Relaxed point defects in In2Te2Se (Cc)

Each is one defect in a periodic cell, named by the atoms that it adds and removes. Nearby atoms may have rearranged, and its site needn't be the most stable one. Unless it was free, the lattice is the bulk crystal's, which may come from another functional.

One interstitial Li atom (In20LiSe10Te20), relaxed in r2SCAN+rVV10 with the lattice free:
51
Lattice="9.9957 -0.0064 -7.1517 -0.0228 12.8701 -0.0215 8.6864 19.2775 7.029" pbc="T T T"
Se 8.742 11.898 -6.237
In 12.292 9.526 -3.668
In 8.552 15.981 -3.672
In 5.18 1.181 -3.602
In 8.881 7.552 -3.596
In 12.552 13.986 -3.645
Te 14.97 22.853 -2.968
Te 7.125 5.436 -2.903
Te 7.528 9.971 -2.92
Te 10.851 11.849 -2.896
Te 11.245 16.416 -2.945
Te 14.589 18.288 -2.903
Se 14.915 13.844 -2.717
Se 11.219 20.302 -2.685
Se 3.754 7.44 -2.588
Se 7.494 13.902 -2.644
In 14.766 22.617 -0.151
In 7.298 9.751 -0.106
In 11.352 11.717 -0.096
In 11.051 16.129 -0.135
In 3.535 16.176 -0.093
In 7.499 18.147 -0.118
In 15.08 18.144 -0.092
In 18.5 29.047 -0.092
In 0.14 5.312 0.013
In 3.861 11.725 0.06
Te 6.246 15.703 0.62
Te 13.762 15.693 0.568
Se 9.956 18.349 0.625
Te 13.35 20.275 0.643
Te 9.981 22.159 0.587
Te 17.468 22.159 0.568
Te 17.076 26.706 0.627
Te 5.847 7.432 0.683
Te 2.528 9.284 0.669
Te 2.103 13.849 0.695
Te 9.596 13.834 0.67
Se 13.678 24.696 0.847
Se 2.508 5.399 0.939
Se 6.25 11.841 0.914
Li 9.726 18.524 3.113
In 5.945 15.946 3.418
In 9.774 22.434 3.384
In 10.113 26.764 3.433
In 13.55 28.734 3.352
In 6.266 20.437 3.463
Te 12.463 22.832 4.145
Te 8.652 16.223 4.229
Te 8.336 24.712 4.225
Te 12.248 31.12 4.23
Se 8.65 20.361 4.438
